Relaxed structures: P21/c As2Se3(010) on Fm-3m SrSe(100)

3 cells of As2Se3(010) on 8 of SrSe(100), with [100] along [001]; the film is strained by +3.2% and −3.2% in the plane and −0.1% along its normal. The learned potential PET-MAD placed the film on the substrate, for up to three pairs of terminations. DFT then relaxed up to 6 Å on each side of the interface, with the rest of the substrate held and the rest of the film rigid, and the same atoms of each slab alone.

The interface (60 As, 138 Se and 48 Sr atoms), relaxed in r2SCAN+rVV10:
246
Lattice="8.8405 8.8405 0 -8.8405 8.8405 0 0 0 56" pbc="T T F"
Se 0.001 0.004 7.258
Sr -2.209 2.214 7.34
Sr 2.212 2.214 7.34
Se -4.419 4.424 7.258
Se 0.001 4.425 7.258
Se 4.421 4.425 7.258
Sr -6.629 6.634 7.34
Sr -2.209 6.634 7.34
Sr 2.212 6.634 7.34
Sr 6.632 6.634 7.34
Se -4.419 8.845 7.258
Se 0.001 8.845 7.258
Se 4.421 8.845 7.258
Sr -2.209 11.054 7.34
Sr 2.212 11.054 7.34
Se 0.001 13.265 7.258
Sr 0.005 0.005 10.377
Se -2.21 2.214 10.403
Se 2.211 2.214 10.403
Sr -4.415 4.425 10.377
Sr 0.005 4.425 10.377
Sr 4.425 4.425 10.377
Se -6.63 6.634 10.403
Se -2.21 6.634 10.403
Se 2.211 6.634 10.403
Se 6.631 6.634 10.403
Sr -4.415 8.845 10.377
Sr 0.005 8.845 10.377
Sr 4.425 8.845 10.377
Se -2.21 11.054 10.403
Se 2.211 11.054 10.403
Sr 0.005 13.266 10.377
Se 0 0 13.513
Sr -2.21 2.21 13.513
Sr 2.21 2.21 13.513
Se -4.42 4.42 13.513
Se 0 4.42 13.513
Se 4.42 4.42 13.513
Sr -6.63 6.63 13.513
Sr -2.21 6.63 13.513
Sr 2.21 6.63 13.513
Sr 6.63 6.63 13.513
Se -4.42 8.841 13.513
Se 0 8.841 13.513
Se 4.42 8.841 13.513
Sr -2.21 11.051 13.513
Sr 2.21 11.051 13.513
Se 0 13.261 13.513
Sr 0 0 16.639
Se -2.21 2.21 16.639
Se 2.21 2.21 16.639
Sr -4.42 4.42 16.639
Sr 0 4.42 16.639
Sr 4.42 4.42 16.639
Se -6.63 6.63 16.639
Se -2.21 6.63 16.639
Se 2.21 6.63 16.639
Se 6.63 6.63 16.639
Sr -4.42 8.841 16.639
Sr 0 8.841 16.639
Sr 4.42 8.841 16.639
Se -2.21 11.051 16.639
Se 2.21 11.051 16.639
Sr 0 13.261 16.639
Sr 2.2 2.209 19.735
Se -0.015 4.432 19.745
Sr 2.213 6.625 19.717
Sr 6.636 6.64 19.742
Se -4.405 13.251 19.712
Sr -2.199 2.201 19.771
Sr -6.625 6.641 19.8
Sr -2.212 6.625 19.799
Se -8.828 8.829 19.779
Se -4.41 8.835 19.782
Se -0.003 8.851 19.775
Se 4.413 8.85 19.753
Sr -2.215 11.049 19.77
Sr 2.224 11.046 19.791
Se 0.017 13.247 19.778
Se 4.413 13.263 19.798
Se 2.22 6.62 22.739
Se -2.199 2.199 22.835
Se 2.212 2.263 22.756
Sr 4.386 4.446 22.777
Sr 0.029 8.819 22.847
Sr -0.016 13.275 22.844
Se -2.218 15.45 22.785
Sr -0.006 0.02 22.946
Sr 0.022 4.405 22.857
Sr 4.451 8.79 22.865
Sr -4.427 8.873 22.892
Se -2.184 11.024 22.93
Sr 4.447 13.227 22.902
Se -6.598 6.624 22.977
Se -2.217 6.645 22.987
Se 2.201 11.054 23.015
Se -6.494 9.335 25.557
Se 4.357 10.535 25.682
Se -3.295 12.539 25.67
Se -0.525 15.468 25.832
Se -1.393 4.665 25.88
Se 1.407 7.433 25.864
As -3.232 10.197 26.356
As -3.744 4.824 26.541
As -6.357 7.085 26.523
As 2.06 10.611 26.541
As -0.317 13.13 26.533
Se 1.825 3.992 26.654
Se 4.763 6.964 26.723
As -0.899 7.609 26.687
Se 7.734 9.877 26.701
Se -4.076 6.983 27.581
Se -1.116 9.911 27.58
Se 1.87 12.816 27.628
As -6.75 10.581 27.651
As 5.536 10.12 27.77
As -3.824 13.587 27.799
As 2.633 7.226 27.937
As -0.265 4.214 27.954
As -0.818 16.585 27.951
Se -4.45 10.475 28.412
Se -3.483 3.589 28.597
Se -1.525 13.423 28.592
Se -7.357 7.616 28.664
Se 2.468 9.536 28.695
Se -0.504 6.506 28.818
Se -0.64 1.075 30.568
Se 2.307 4.022 30.568
Se 5.254 6.968 30.568
Se -5.493 5.926 30.839
Se -2.546 8.873 30.839
Se 0.401 11.82 30.839
As -0.81 3.361 31.452
As 2.137 6.307 31.452
As 5.084 9.254 31.452
As -3.211 5.816 31.656
As -0.264 8.763 31.656
Se -5.907 9.466 31.673
As 2.682 11.71 31.656
Se -2.96 12.413 31.673
Se -0.013 15.36 31.673
As 2.683 2.875 32.669
Se -2.954 3.573 32.662
As 5.63 5.822 32.669
Se -0.007 6.52 32.662
As 8.577 8.769 32.669
Se 2.94 9.466 32.662
As -3.761 9.252 32.878
As -0.815 12.199 32.878
As 2.132 15.146 32.878
Se 0.405 2.981 33.491
Se 3.351 5.928 33.491
Se 6.298 8.874 33.491
Se -3.58 6.968 33.757
Se -0.633 9.915 33.757
Se 2.314 12.862 33.757
Se -6.376 9.421 35.553
Se -3.429 12.368 35.553
Se -0.483 15.315 35.553
Se -1.529 4.577 35.823
Se 1.418 7.524 35.823
Se 4.365 10.471 35.823
As -6.212 7.139 36.445
As -3.265 10.085 36.445
As -0.318 13.032 36.445
Se 1.829 3.985 36.651
As -3.808 4.682 36.655
Se 4.776 6.932 36.651
As -0.861 7.629 36.655
Se 7.723 9.879 36.651
As 2.086 10.575 36.655
Se -4.068 6.929 37.652
Se -1.121 9.876 37.652
As -6.747 10.578 37.651
Se 1.826 12.822 37.652
As -3.8 13.525 37.651
As -0.853 16.472 37.651
As -0.316 4.195 37.86
As 2.631 7.142 37.86
As 5.578 10.089 37.86
Se -7.419 7.522 38.485
Se -4.473 10.469 38.485
Se -1.526 13.416 38.485
Se -3.43 3.529 38.755
Se -0.483 6.475 38.755
Se 2.464 9.422 38.755
Se -0.64 1.075 40.543
Se 2.307 4.022 40.543
Se 5.254 6.968 40.543
Se -5.493 5.926 40.814
Se -2.546 8.873 40.814
Se 0.401 11.82 40.814
As -0.81 3.361 41.428
As 2.137 6.307 41.428
As 5.084 9.254 41.428
As -3.211 5.816 41.631
As -0.264 8.763 41.631
Se -5.907 9.466 41.648
As 2.682 11.71 41.631
Se -2.96 12.413 41.648
Se -0.013 15.36 41.648
As 2.683 2.875 42.645
Se -2.954 3.573 42.637
As 5.63 5.822 42.645
Se -0.007 6.52 42.637
As 8.577 8.769 42.645
Se 2.94 9.466 42.637
As -3.761 9.252 42.853
As -0.815 12.199 42.853
As 2.132 15.146 42.853
Se 0.405 2.981 43.467
Se 3.351 5.928 43.467
Se 6.298 8.874 43.467
Se -3.58 6.968 43.732
Se -0.633 9.915 43.732
Se 2.314 12.862 43.732
Se -6.376 9.32 45.61
Se -3.429 12.267 45.61
Se -0.483 15.213 45.61
Se -1.534 4.471 45.769
Se 1.413 7.418 45.769
Se 4.36 10.365 45.769
As -6.218 7.029 46.518
As -3.271 9.976 46.518
As -0.324 12.923 46.518
As -3.82 4.586 46.627
As -0.873 7.533 46.627
As 2.073 10.48 46.627
Se 1.846 3.872 46.694
Se 4.793 6.819 46.694
Se 7.739 9.766 46.694
Se -4.062 6.816 47.664
Se -1.115 9.763 47.664
As -6.752 10.476 47.688
Se 1.832 12.71 47.664
As -3.805 13.423 47.688
As -0.858 16.369 47.688
As -0.356 4.106 47.818
As 2.591 7.053 47.818
As 5.538 10 47.818
Se -4.471 10.348 48.554
Se -1.524 13.295 48.554
Se 1.423 16.242 48.554
Se -3.424 3.439 48.696
Se -0.477 6.386 48.696
Se 2.47 9.333 48.696

The strained slab of P21/c As2Se3(010) alone (60 As and 90 Se atoms), relaxed in r2SCAN+rVV10:
150
Lattice="8.8405 8.8405 0 -8.8405 8.8405 0 0 0 38.4" pbc="T T F"
Se -6.344 9.523 7.675
Se -3.397 12.47 7.675
Se -0.45 15.417 7.675
Se -1.467 4.607 7.821
Se 1.479 7.554 7.821
Se 4.426 10.501 7.821
As -6.191 7.243 8.529
As -3.244 10.19 8.529
As -0.297 13.137 8.529
Se -1.081 1.084 8.681
Se 1.866 4.031 8.681
As -3.755 4.771 8.672
Se 4.813 6.977 8.681
As -0.808 7.718 8.672
As 2.139 10.665 8.672
Se -4.012 6.986 9.704
Se -1.066 9.933 9.704
Se 1.881 12.88 9.704
As -6.715 10.666 9.756
As -3.768 13.613 9.756
As -0.822 16.559 9.756
As -0.272 4.258 9.86
As 2.675 7.205 9.86
As 5.622 10.152 9.86
Se -7.37 7.593 10.582
Se -4.423 10.54 10.582
Se -1.476 13.487 10.582
Se -3.403 3.609 10.747
Se -0.457 6.556 10.747
Se 2.49 9.503 10.747
Se -0.59 1.243 12.614
Se 2.357 4.189 12.614
Se 5.304 7.136 12.614
Se -5.442 6.094 12.885
Se -2.495 9.041 12.885
Se 0.451 11.988 12.885
As -0.759 3.528 13.499
As 2.188 6.475 13.499
As 5.135 9.422 13.499
As -3.161 5.984 13.702
As -0.214 8.931 13.702
Se -5.856 9.634 13.719
As 2.733 11.877 13.702
Se -2.91 12.581 13.719
Se 0.037 15.528 13.719
As 2.734 3.043 14.715
Se -2.903 3.74 14.708
As 5.681 5.99 14.715
Se 0.044 6.687 14.708
As 8.628 8.936 14.715
Se 2.99 9.634 14.708
As -3.711 9.42 14.924
As -0.764 12.367 14.924
As 2.183 15.313 14.924
Se 0.455 3.148 15.537
Se 3.402 6.095 15.537
Se 6.349 9.042 15.537
Se -3.529 7.136 15.803
Se -0.583 10.083 15.803
Se 2.364 13.03 15.803
Se -6.326 9.588 17.599
Se -3.379 12.535 17.599
Se -0.432 15.482 17.599
Se -1.478 4.745 17.869
Se 1.468 7.692 17.869
Se 4.415 10.639 17.869
As -6.162 7.306 18.491
As -3.215 10.253 18.491
As -0.268 13.2 18.491
Se -1.067 1.206 18.697
Se 1.88 4.153 18.697
As -3.757 4.849 18.701
Se 4.827 7.099 18.697
As -0.811 7.796 18.701
As 2.136 10.743 18.701
Se -4.017 7.096 19.698
Se -1.07 10.043 19.698
As -6.696 10.746 19.697
Se 1.876 12.99 19.698
As -3.749 13.693 19.697
As -0.803 16.639 19.697
As -0.266 4.363 19.906
As 2.681 7.309 19.906
As 5.628 10.256 19.906
Se -7.369 7.69 20.531
Se -4.422 10.637 20.531
Se -1.475 13.583 20.531
Se -3.379 3.696 20.801
Se -0.433 6.643 20.801
Se 2.514 9.59 20.801
Se -0.59 1.243 22.589
Se 2.357 4.189 22.589
Se 5.304 7.136 22.589
Se -5.442 6.094 22.86
Se -2.495 9.041 22.86
Se 0.451 11.988 22.86
As -0.759 3.528 23.474
As 2.188 6.475 23.474
As 5.135 9.422 23.474
As -3.161 5.984 23.677
As -0.214 8.931 23.677
Se -5.856 9.634 23.694
As 2.733 11.877 23.677
Se -2.91 12.581 23.694
Se 0.037 15.528 23.694
As 2.734 3.043 24.691
Se -2.903 3.74 24.683
As 5.681 5.99 24.691
Se 0.044 6.687 24.683
As 8.628 8.936 24.691
Se 2.99 9.634 24.683
As -3.711 9.42 24.899
As -0.764 12.367 24.899
As 2.183 15.313 24.899
Se 0.455 3.148 25.512
Se 3.402 6.095 25.512
Se 6.349 9.042 25.512
Se -3.529 7.136 25.778
Se -0.583 10.083 25.778
Se 2.364 13.03 25.778
Se -6.326 9.488 27.656
Se -3.379 12.434 27.656
Se -0.432 15.381 27.656
Se -1.484 4.639 27.815
Se 1.463 7.586 27.815
Se 4.41 10.533 27.815
As -6.167 7.197 28.564
As -3.22 10.144 28.564
As -0.273 13.091 28.564
Se -1.051 1.093 28.74
Se 1.896 4.04 28.74
As -3.77 4.754 28.674
Se 4.843 6.987 28.74
As -0.823 7.7 28.674
As 2.124 10.647 28.674
Se -4.012 6.984 29.71
Se -1.065 9.93 29.71
As -6.701 10.643 29.734
Se 1.882 12.877 29.71
As -3.754 13.59 29.734
As -0.808 16.537 29.734
As -0.305 4.274 29.864
As 2.641 7.221 29.864
As 5.588 10.168 29.864
Se -7.367 7.569 30.6
Se -4.42 10.516 30.6
Se -1.473 13.463 30.6
Se -3.373 3.607 30.742
Se -0.426 6.554 30.742
Se 2.52 9.5 30.742
